Relaxed crystal structures

Ca2YN2 (R-3m), relaxed in r2SCAN+rVV10:
{"group": "R-3m", "cell": {"a": 3.513, "c": 27.755}, "sites": [["Y", "3a", 0, 0, 0], ["Ca", "6c", 0, 0, 0.2375], ["N", "6c", 0, 0, 0.3839]]}

Ba2LaN2 (R-3m), relaxed in r2SCAN:
{"group": "R-3m", "cell": {"a": 3.851, "c": 32.393}, "sites": [["La", "3a", 0, 0, 0], ["Ba", "6c", 0, 0, 0.2401], ["N", "6c", 0, 0, 0.3795]]}

Ba2NdN2 (P-3m1), relaxed in r2SCAN+rVV10:
{"group": "P-3m1", "cell": {"a": 3.766, "c": 21.342}, "sites": [["N", "1a", 0, 0, 0], ["Nd", "2d", "1/3", "2/3", 0.0675], ["N", "2d", "1/3", "2/3", 0.8632], ["Ba", "2c", 0, 0, 0.2074], ["Ba", "2d", "1/3", "2/3", 0.572], ["N", "1b", 0, 0, 0.5]]}

Ba2NdN2 (Immm), relaxed in r2SCAN+rVV10:
{"group": "Immm", "cell": {"a": 3.683, "b": 11.822, "c": 5.812}, "sites": [["Nd", "2a", 0, 0, 0], ["Ba", "4g", 0, 0.3145, 0], ["N", "4h", 0, 0.354, 0.5]]}
